Relaxed structures: Fd-3m MgAl2O4(100) on Pnma Sb2Se3(100)

3 cells of MgAl2O4(100) on 2 of Sb2Se3(100), with [001] along [010]; the film is strained by −1.0% and −3.8% in the plane and +2.6% along its normal. The learned potential PET-MAD placed the film on the substrate, for up to three pairs of terminations. DFT then relaxed up to 6 Å on each side of the interface, with the rest of the substrate held and the rest of the film rigid, and the same atoms of each slab alone.

The interface (54 Al, 27 Mg, 108 O, 32 Sb and 48 Se atoms), relaxed in r2SCAN+rVV10:
269
Lattice="-7.983 0 0 -3.9915 -11.6356 0 0 0 57.6" pbc="T T F"
Se -10.981 -9.415 6.917
Se -6.989 -9.415 6.917
Se -8.986 -6.355 7.734
Se -4.995 -6.355 7.734
Sb -8.989 -11.11 7.789
Sb -4.997 -11.11 7.789
Se -6.986 -1.552 8.913
Se -2.994 -1.552 8.913
Sb -6.991 -7.593 8.979
Sb -3 -7.593 8.979
Sb -8.986 -3.757 9.895
Sb -4.995 -3.757 9.895
Se -8.983 -10.143 10.167
Se -4.991 -10.143 10.167
Se -6.989 -5.22 10.998
Se -2.998 -5.22 10.998
Sb -6.99 -0.424 11.241
Sb -2.999 -0.424 11.241
Se -4.989 -2.251 12.066
Se -0.998 -2.251 12.066
Se -6.985 -8.068 13.021
Se -2.994 -8.068 13.021
Sb -8.981 -6.258 13.8
Sb -4.989 -6.258 13.8
Se -8.981 -11.002 14.012
Se -4.989 -11.002 14.012
Se -6.985 -4.331 14.902
Se -2.994 -4.331 14.902
Sb -10.977 -9.64 15.182
Sb -6.985 -9.64 15.182
Sb -4.989 -1.996 15.902
Sb -0.998 -1.996 15.902
Se -8.981 -7.304 16.182
Se -4.989 -7.304 16.182
Se -6.985 -0.633 17.072
Se -2.994 -0.633 17.072
Sb -6.985 -5.378 17.284
Sb -2.994 -5.378 17.284
Se -8.981 -3.567 18.063
Se -4.989 -3.567 18.063
Se -10.977 -9.385 19.017
Se -6.985 -9.385 19.017
Sb -8.981 -11.196 19.797
Sb -4.989 -11.196 19.797
Se -8.981 -6.451 20.009
Se -4.989 -6.451 20.009
Se -6.985 -1.487 20.898
Se -2.994 -1.487 20.898
Sb -6.985 -7.814 21.179
Sb -2.994 -7.814 21.179
Sb -8.981 -3.822 21.898
Sb -4.989 -3.822 21.898
Se -8.981 -10.149 22.178
Se -4.989 -10.149 22.178
Se -6.985 -5.184 23.068
Se -2.994 -5.184 23.068
Sb -6.985 -0.44 23.28
Sb -2.994 -0.44 23.28
Se -4.989 -2.251 24.059
Se -0.998 -2.251 24.059
Se -2.938 -8.081 25.026
Se -7.079 -8.009 24.987
Sb -4.972 -6.506 25.748
Sb -8.957 -5.887 25.939
Se -9.075 -11.046 26.007
Se -5.091 -10.964 25.999
Se -2.936 -4.005 26.839
Se -6.968 -4.444 27.097
Sb -11.127 -9.674 27.172
Sb -6.967 -9.47 27.192
Sb -0.887 -2.493 27.685
Sb -5.102 -1.463 27.884
Se -5.066 -7.545 28.126
Se -9.155 -7.261 28.196
Se -2.889 -0.538 28.914
Se -7.091 -0.446 29.25
Sb -3.239 -4.971 29.615
Sb -7.438 -5.97 29.672
Se -8.925 -3.668 30.069
Se -5.067 -3.218 30.375
O -5.939 -8.754 31.144
Al -3.663 -1.158 31.115
O -8.406 -6.975 31.297
O -2.875 -5.29 31.634
O -10.866 -9.597 31.736
Mg -10.467 -11.507 31.817
O -8.573 -11.499 31.765
Al -4.542 -9.253 31.865
O -2.485 -2.035 31.956
Al -9.57 -6.204 32.329
Mg -7.351 -8.332 32.379
Mg -3.637 -3.761 32.696
O -2.541 -7.266 33.496
O -8.463 -5.363 33.532
Al -8.361 -11.307 33.646
O -6.533 -11.279 33.589
Al -10.379 -9.262 33.611
O -4.382 -8.969 33.623
O -6.694 -3.621 33.612
O -8.52 -9.268 33.709
Al -2.37 -1.472 33.716
O -10.32 -11.13 33.811
O -6.32 -7.158 33.763
O -4.253 -1.534 33.765
Al -4.424 -7.156 33.916
Al -6.512 -5.344 33.888
O -4.598 -5.327 33.875
Al -8.454 -3.413 33.939
O -8.51 -1.605 33.928
O -2.301 -3.467 34.036
Mg -5.463 -10.245 34.742
Mg -5.577 -2.446 34.731
Mg -9.482 -6.313 34.94
O -8.557 -11.058 35.639
O -10.325 -9.246 35.561
Al -10.44 -11.177 35.743
Al -8.434 -9.238 35.743
O -4.554 -7.177 35.722
O -6.384 -5.46 35.727
O -2.312 -1.538 35.743
O -8.541 -3.377 35.785
Al -8.442 -1.448 35.82
O -6.542 -9.143 35.937
Al -6.456 -7.31 35.867
Al -4.475 -5.283 35.875
Al -2.481 -3.371 35.87
O -4.332 -11.194 35.965
O -8.326 -7.372 35.964
O -2.608 -5.279 36.025
O -4.407 -3.461 35.989
O -6.561 -1.39 35.989
Mg -3.485 -0.493 36.835
Mg -3.432 -8.309 36.867
Mg -7.438 -4.379 36.928
O -10.563 -11.228 37.769
O -8.351 -9.149 37.771
O -6.572 -7.349 37.769
O -4.36 -5.27 37.771
O -2.58 -3.471 37.769
O -8.351 -1.391 37.771
Al -4.468 -11.158 37.911
Al -6.463 -9.219 37.91
Al -8.459 -7.28 37.911
Al -2.472 -5.34 37.91
Al -4.468 -3.401 37.911
Al -6.463 -1.461 37.91
O -6.356 -11.087 38.051
O -4.575 -9.29 38.051
O -10.348 -7.209 38.051
O -8.567 -5.411 38.051
O -6.356 -3.33 38.051
O -4.575 -1.532 38.051
Mg -9.458 -10.189 38.944
Mg -5.467 -6.31 38.944
Mg -1.475 -2.432 38.944
O -4.574 -11.088 39.839
O -6.357 -9.288 39.84
O -8.566 -7.209 39.839
O -2.366 -5.409 39.84
O -4.574 -3.331 39.839
O -6.357 -1.531 39.84
Al -6.464 -11.158 39.978
Al -4.469 -9.219 39.98
Al -10.456 -7.28 39.978
Al -8.461 -5.34 39.98
Al -6.464 -3.401 39.978
Al -4.469 -1.461 39.98
O -8.353 -11.227 40.12
O -10.561 -9.149 40.119
O -4.362 -7.348 40.12
O -6.57 -5.27 40.119
O -8.353 -3.47 40.12
O -2.578 -1.392 40.119
Mg -7.463 -8.249 41.014
Mg -3.471 -4.37 41.014
Mg -7.463 -0.492 41.014
O -6.572 -11.228 41.906
O -4.36 -9.149 41.908
O -2.58 -7.349 41.906
O -8.351 -5.27 41.908
O -6.572 -3.471 41.906
O -4.36 -1.391 41.908
Al -8.459 -11.158 42.048
Al -10.455 -9.219 42.047
Al -4.468 -7.28 42.048
Al -6.463 -5.34 42.047
Al -8.459 -3.401 42.048
Al -2.472 -1.461 42.047
O -10.348 -11.087 42.188
O -8.567 -9.29 42.188
O -6.356 -7.209 42.188
O -4.575 -5.411 42.188
O -2.365 -3.33 42.188
O -0.584 -1.532 42.188
Mg -5.467 -10.189 43.081
Mg -9.458 -6.31 43.081
Mg -5.467 -2.432 43.081
O -8.566 -11.088 43.976
O -10.349 -9.288 43.977
O -4.574 -7.209 43.976
O -6.357 -5.409 43.977
O -8.566 -3.331 43.976
O -2.366 -1.531 43.977
Al -10.456 -11.158 44.116
Al -8.461 -9.219 44.117
Al -6.464 -7.28 44.116
Al -4.469 -5.34 44.117
Al -2.473 -3.401 44.116
Al -8.461 -1.461 44.117
O -4.362 -11.227 44.257
O -6.57 -9.149 44.256
O -8.353 -7.348 44.257
O -2.578 -5.27 44.256
O -4.362 -3.47 44.257
O -6.57 -1.392 44.256
Mg -3.428 -8.209 45.143
Mg -7.419 -4.331 45.143
Mg -3.428 -0.452 45.143
O -10.556 -11.226 46.038
O -6.564 -7.348 46.038
O -2.572 -3.469 46.038
O -8.359 -9.152 46.054
O -4.367 -5.273 46.054
O -8.359 -1.395 46.054
Al -4.467 -11.145 46.174
Al -6.494 -9.22 46.181
Al -8.458 -7.267 46.174
Al -2.503 -5.341 46.181
Al -4.467 -3.388 46.174
Al -6.494 -1.463 46.181
O -4.613 -9.224 46.259
O -8.605 -5.346 46.259
O -4.613 -1.467 46.259
O -6.344 -11.054 46.359
O -10.335 -7.176 46.359
O -6.344 -3.297 46.359
Mg -9.365 -10.292 47.245
Mg -5.374 -6.413 47.245
Mg -1.382 -2.535 47.245
O -4.481 -11.012 48.025
O -8.473 -7.134 48.025
O -4.481 -3.255 48.025
Al -4.448 -9.13 48.072
Al -8.44 -5.251 48.072
Al -4.448 -1.372 48.072
O -6.301 -9.256 48.311
O -10.591 -9.242 48.342
O -6.6 -5.363 48.342
O -2.309 -5.377 48.311
O -6.301 -1.499 48.311
O -2.608 -1.485 48.342
Al -6.33 -11.162 48.413
Al -10.322 -7.283 48.413
Al -6.33 -3.405 48.413
O -8.192 -11.255 48.473
O -4.2 -7.377 48.473
O -8.192 -3.498 48.473
Mg -7.555 -8.064 49.51
Mg -3.563 -4.186 49.51
Mg -7.555 -0.307 49.51
Al -10.173 -9.452 50.086
O -9.524 -7.891 50.146
Al -6.182 -5.574 50.086
O -5.532 -4.012 50.146
Al -2.19 -1.695 50.086
O -1.541 -0.134 50.146
O -10.605 -10.89 50.747
O -6.613 -7.012 50.747
O -2.622 -3.133 50.747

The strained slab of Fd-3m MgAl2O4(100) alone (54 Al, 27 Mg and 108 O atoms), relaxed in r2SCAN+rVV10:
189
Lattice="-7.983 0 0 -3.9915 -11.6356 0 0 0 33.6" pbc="T T F"
O -11.663 -11.071 6.998
O -6.301 -9.853 7.24
O -8.563 -7.41 7.284
O -2.559 -5.088 7.26
Al -6.982 -11.481 7.607
Al -4.648 -9.923 7.642
O -2.534 -1.529 7.698
O -8.667 -11.214 7.831
Al -9.494 -6.2 7.943
Mg -3.038 -3.436 7.879
Mg -6.461 -0.333 8.058
Mg -7.446 -8.488 8.252
O -4.251 -9.073 9.174
O -8.405 -5.339 9.326
O -2.568 -7.298 9.378
O -6.666 -3.601 9.41
O -6.557 -11.234 9.456
O -6.29 -7.258 9.532
Al -4.412 -7.178 9.648
Al -6.491 -5.37 9.648
Al -2.421 -1.47 9.617
Al -8.472 -11.212 9.699
Al -10.348 -9.137 9.712
O -4.624 -5.394 9.719
Al -8.428 -3.429 9.73
O -2.317 -3.354 9.727
O -8.491 -1.581 9.746
O -4.31 -1.385 9.712
O -10.385 -11.008 9.786
O -8.522 -9.262 9.771
Mg -5.398 -10.188 10.581
Mg -5.517 -2.528 10.566
Mg -9.443 -6.295 10.68
O -10.358 -9.234 11.547
O -4.572 -7.254 11.496
O -6.39 -5.485 11.528
O -8.579 -11.049 11.594
Al -4.466 -5.324 11.632
O -8.564 -3.401 11.576
O -2.304 -1.554 11.564
Al -8.425 -1.473 11.64
Al -10.461 -11.177 11.68
Al -8.431 -9.223 11.685
Al -6.456 -7.323 11.672
Al -2.488 -3.406 11.658
O -4.352 -11.212 11.818
O -6.53 -9.164 11.791
O -8.331 -7.362 11.813
O -2.593 -5.295 11.822
O -4.382 -3.492 11.824
O -6.553 -1.416 11.818
Mg -3.485 -8.245 12.744
Mg -7.439 -4.4 12.738
Mg -3.464 -0.53 12.689
O -10.557 -11.246 13.605
O -8.345 -9.167 13.607
O -6.566 -7.368 13.605
O -4.354 -5.288 13.607
O -2.574 -3.489 13.605
O -8.345 -1.409 13.607
Al -4.462 -11.176 13.747
Al -6.457 -9.237 13.746
Al -8.453 -7.298 13.747
Al -2.466 -5.358 13.746
Al -4.462 -3.419 13.747
Al -6.457 -1.48 13.746
O -6.35 -11.105 13.886
O -4.569 -9.308 13.887
O -10.342 -7.227 13.886
O -8.561 -5.429 13.887
O -6.35 -3.348 13.886
O -4.569 -1.551 13.887
Mg -9.452 -10.207 14.78
Mg -5.46 -6.329 14.78
Mg -1.469 -2.45 14.78
O -4.568 -11.106 15.675
O -6.351 -9.306 15.675
O -8.56 -7.227 15.675
O -2.36 -5.428 15.675
O -4.568 -3.349 15.675
O -6.351 -1.549 15.675
Al -6.458 -11.177 15.814
Al -4.463 -9.237 15.816
Al -10.449 -7.298 15.814
Al -8.454 -5.358 15.816
Al -6.458 -3.419 15.814
Al -4.463 -1.48 15.816
O -8.347 -11.245 15.955
O -10.555 -9.167 15.955
O -4.356 -7.366 15.955
O -6.564 -5.288 15.955
O -8.347 -3.488 15.955
O -2.572 -1.41 15.955
Mg -7.457 -8.267 16.85
Mg -3.465 -4.389 16.85
Mg -7.457 -0.51 16.85
O -6.566 -11.246 17.742
O -4.354 -9.167 17.744
O -2.574 -7.368 17.742
O -8.345 -5.288 17.744
O -6.566 -3.489 17.742
O -4.353 -1.409 17.744
Al -8.453 -11.176 17.884
Al -10.449 -9.237 17.883
Al -4.462 -7.298 17.884
Al -6.457 -5.358 17.883
Al -8.453 -3.419 17.884
Al -2.466 -1.48 17.883
O -10.342 -11.105 18.023
O -8.561 -9.308 18.024
O -6.35 -7.227 18.023
O -4.569 -5.429 18.024
O -2.359 -3.348 18.023
O -0.578 -1.551 18.024
Mg -5.46 -10.207 18.917
Mg -9.452 -6.329 18.917
Mg -5.46 -2.45 18.917
O -8.56 -11.106 19.812
O -10.343 -9.306 19.812
O -4.568 -7.227 19.812
O -6.351 -5.428 19.812
O -8.56 -3.349 19.812
O -2.36 -1.549 19.812
Al -10.449 -11.177 19.951
Al -8.455 -9.237 19.953
Al -6.458 -7.298 19.951
Al -4.463 -5.358 19.953
Al -2.466 -3.419 19.951
Al -8.454 -1.48 19.953
O -4.356 -11.245 20.092
O -6.564 -9.167 20.092
O -8.347 -7.366 20.092
O -2.572 -5.288 20.092
O -4.356 -3.488 20.092
O -6.564 -1.41 20.092
Mg -3.422 -8.227 20.979
Mg -7.413 -4.349 20.979
Mg -3.422 -0.47 20.979
O -10.549 -11.245 21.873
O -8.353 -9.17 21.889
O -6.558 -7.366 21.873
O -4.361 -5.291 21.889
O -2.566 -3.487 21.873
O -8.353 -1.413 21.889
Al -4.46 -11.164 22.01
Al -6.488 -9.238 22.017
Al -8.452 -7.285 22.01
Al -2.497 -5.359 22.017
Al -4.46 -3.406 22.01
Al -6.488 -1.481 22.017
O -4.607 -9.242 22.094
O -8.599 -5.364 22.094
O -4.607 -1.485 22.094
O -6.338 -11.072 22.195
O -10.329 -7.194 22.195
O -6.338 -3.315 22.195
Mg -9.359 -10.31 23.081
Mg -5.368 -6.431 23.081
Mg -1.376 -2.553 23.081
O -4.475 -11.03 23.86
Al -4.442 -9.148 23.907
O -8.466 -7.152 23.86
Al -8.434 -5.269 23.907
O -4.475 -3.273 23.86
Al -4.442 -1.391 23.907
O -6.294 -9.274 24.147
O -2.303 -5.395 24.147
O -6.294 -1.517 24.147
Al -6.324 -11.18 24.248
O -10.585 -9.26 24.178
Al -10.316 -7.301 24.248
O -6.594 -5.381 24.178
Al -6.324 -3.423 24.248
O -2.602 -1.503 24.178
O -8.186 -11.274 24.308
O -4.194 -7.395 24.308
O -8.186 -3.517 24.308
Mg -7.549 -8.082 25.346
Mg -3.557 -4.204 25.346
Mg -7.549 -0.325 25.346
Al -10.167 -9.47 25.922
Al -6.176 -5.592 25.922
Al -2.184 -1.713 25.922
O -9.518 -7.909 25.982
O -5.526 -4.03 25.982
O -1.535 -0.152 25.982
O -10.599 -10.908 26.583
O -6.607 -7.03 26.583
O -2.616 -3.151 26.583
